Relaxed structures: Pt4GaSi

In Pt4GaSi, one Ga atom in 4 was replaced by Cu, Zn or Ge. All runs used one cell of 24 atoms, in which the atoms and the lattice relaxed.

Pt4GaSi (P4/mmm), relaxed in PBEsol:
{"group": "P4/mmm", "cell": {"a": 4.039, "c": 5.759}, "sites": [["Ga", "1a", 0, 0, 0], ["Pt", "4i", 0, 0.5, 0.2579], ["Si", "1d", 0.5, 0.5, 0.5]]}

Pt4GaSi (P4/mmm), relaxed in r2SCAN+SOC:
{"group": "P4/mmm", "cell": {"a": 4.05, "c": 5.78}, "sites": [["Ga", "1a", 0, 0, 0], ["Pt", "4i", 0, 0.5, 0.2581], ["Si", "1d", 0.5, 0.5, 0.5]]}

Pt4GaSi (P4/mmm), relaxed in HSE06:
{"group": "P4/mmm", "cell": {"a": 4.046, "c": 5.772}, "sites": [["Ga", "1a", 0, 0, 0], ["Pt", "4i", 0, 0.5, 0.2586], ["Si", "1d", 0.5, 0.5, 0.5]]}

Pt4GaSi (P4/mmm), relaxed in HISS:
{"group": "P4/mmm", "cell": {"a": 4.031, "c": 5.748}, "sites": [["Ga", "1a", 0, 0, 0], ["Pt", "4i", 0, 0.5, 0.2585], ["Si", "1d", 0.5, 0.5, 0.5]]}

Cu substituting for Ga in Pt4GaSi (P4/mmm), 1 in 4, relaxed in r2SCAN:
{"group": "I4/mmm", "cell": {"a": 8.09, "c": 11.566}, "sites": [["Cu", "2a", 0, 0, 0], ["Ga", "2b", 0, 0, 0.5], ["Ga", "4c", 0, 0.5, 0], ["Pt", "16n", 0, 0.249, 0.1294], ["Pt", "16n", 0, 0.2501, 0.3711], ["Si", "8f", 0.25, 0.25, 0.25]]}

Cu substituting for Ga in Pt4GaSi (P4/mmm), 1 in 4, relaxed in PBEsol:
{"group": "I4/mmm", "cell": {"a": 8.059, "c": 11.52}, "sites": [["Cu", "2a", 0, 0, 0], ["Ga", "2b", 0, 0, 0.5], ["Ga", "4c", 0, 0.5, 0], ["Pt", "16n", 0, 0.2487, 0.129], ["Pt", "16n", 0, 0.2502, 0.3711], ["Si", "8f", 0.25, 0.25, 0.25]]}

Cu substituting for Ga in Pt4GaSi (P4/mmm), 1 in 4, relaxed in HSE06:
{"group": "I4/mmm", "cell": {"a": 8.076, "c": 11.558}, "sites": [["Cu", "2a", 0, 0, 0], ["Ga", "2b", 0, 0, 0.5], ["Ga", "4c", 0, 0.5, 0], ["Pt", "16n", 0, 0.2495, 0.1301], ["Pt", "16n", 0, 0.25, 0.371], ["Si", "8f", 0.25, 0.25, 0.25]]}

Cu substituting for Ga in Pt4GaSi (P4/mmm), 1 in 4, relaxed in HISS:
{"group": "I4/mmm", "cell": {"a": 8.046, "c": 11.514}, "sites": [["Cu", "2a", 0, 0, 0], ["Ga", "2b", 0, 0, 0.5], ["Ga", "4c", 0, 0.5, 0], ["Pt", "16n", 0, 0.2499, 0.1303], ["Pt", "16n", 0, 0.2499, 0.3712], ["Si", "8f", 0.25, 0.25, 0.25]]}

Zn substituting for Ga in Pt4GaSi (P4/mmm), 1 in 4, relaxed in r2SCAN:
{"group": "I4/mmm", "cell": {"a": 8.101, "c": 11.569}, "sites": [["Ga", "2b", 0, 0, 0.5], ["Ga", "4c", 0, 0.5, 0], ["Pt", "16n", 0, 0.2498, 0.3712], ["Pt", "16n", 0, 0.2504, 0.1296], ["Si", "8f", 0.25, 0.25, 0.25], ["Zn", "2a", 0, 0, 0]]}

Zn substituting for Ga in Pt4GaSi (P4/mmm), 1 in 4, relaxed in PBEsol:
{"group": "I4/mmm", "cell": {"a": 8.072, "c": 11.521}, "sites": [["Ga", "2b", 0, 0, 0.5], ["Ga", "4c", 0, 0.5, 0], ["Pt", "16n", 0, 0.2499, 0.3713], ["Pt", "16n", 0, 0.2502, 0.1294], ["Si", "8f", 0.25, 0.25, 0.25], ["Zn", "2a", 0, 0, 0]]}

Zn substituting for Ga in Pt4GaSi (P4/mmm), 1 in 4, relaxed in HSE06:
{"group": "I4/mmm", "cell": {"a": 8.088, "c": 11.557}, "sites": [["Ga", "2b", 0, 0, 0.5], ["Ga", "4c", 0, 0.5, 0], ["Pt", "16n", 0, 0.2497, 0.3711], ["Pt", "16n", 0, 0.2507, 0.1302], ["Si", "8f", 0.25, 0.25, 0.25], ["Zn", "2a", 0, 0, 0]]}

Zn substituting for Ga in Pt4GaSi (P4/mmm), 1 in 4, relaxed in HISS:
{"group": "I4/mmm", "cell": {"a": 8.058, "c": 11.511}, "sites": [["Ga", "2b", 0, 0, 0.5], ["Ga", "4c", 0, 0.5, 0], ["Pt", "16n", 0, 0.2497, 0.3712], ["Pt", "16n", 0, 0.2508, 0.1302], ["Si", "8f", 0.25, 0.25, 0.25], ["Zn", "2a", 0, 0, 0]]}

Ge substituting for Ga in Pt4GaSi (P4/mmm), 1 in 4, relaxed in r2SCAN:
{"group": "I4/mmm", "cell": {"a": 8.11, "c": 11.565}, "sites": [["Ga", "2b", 0, 0, 0.5], ["Ga", "4c", 0, 0.5, 0], ["Ge", "2a", 0, 0, 0], ["Pt", "16n", 0, 0.2492, 0.1285], ["Pt", "16n", 0, 0.2503, 0.3706], ["Si", "8f", 0.25, 0.25, 0.25]]}

Ge substituting for Ga in Pt4GaSi (P4/mmm), 1 in 4, relaxed in PBEsol:
{"group": "I4/mmm", "cell": {"a": 8.081, "c": 11.523}, "sites": [["Ga", "2b", 0, 0, 0.5], ["Ga", "4c", 0, 0.5, 0], ["Ge", "2a", 0, 0, 0], ["Pt", "16n", 0, 0.2493, 0.1284], ["Pt", "16n", 0, 0.2503, 0.3707], ["Si", "8f", 0.25, 0.25, 0.25]]}

Ge substituting for Ga in Pt4GaSi (P4/mmm), 1 in 4, relaxed in r2SCAN+SOC:
{"group": "I4/mmm", "cell": {"a": 8.105, "c": 11.56}, "sites": [["Ga", "2b", 0, 0, 0.5], ["Ga", "4c", 0, 0.5, 0], ["Ge", "2a", 0, 0, 0], ["Pt", "16n", 0, 0.2492, 0.1285], ["Pt", "16n", 0, 0.2503, 0.3706], ["Si", "8f", 0.25, 0.25, 0.25]]}

Ge substituting for Ga in Pt4GaSi (P4/mmm), 1 in 4, relaxed in HSE06:
{"group": "I4/mmm", "cell": {"a": 8.094, "c": 11.543}, "sites": [["Ga", "2b", 0, 0, 0.5], ["Ga", "4c", 0, 0.5, 0], ["Ge", "2a", 0, 0, 0], ["Pt", "16n", 0, 0.2489, 0.1285], ["Pt", "16n", 0, 0.2503, 0.3703], ["Si", "8f", 0.25, 0.25, 0.25]]}

Ge substituting for Ga in Pt4GaSi (P4/mmm), 1 in 4, relaxed in HISS:
{"group": "I4/mmm", "cell": {"a": 8.063, "c": 11.493}, "sites": [["Ga", "2b", 0, 0, 0.5], ["Ga", "4c", 0, 0.5, 0], ["Ge", "2a", 0, 0, 0], ["Pt", "16n", 0, 0.2488, 0.1284], ["Pt", "16n", 0, 0.2504, 0.3703], ["Si", "8f", 0.25, 0.25, 0.25]]}
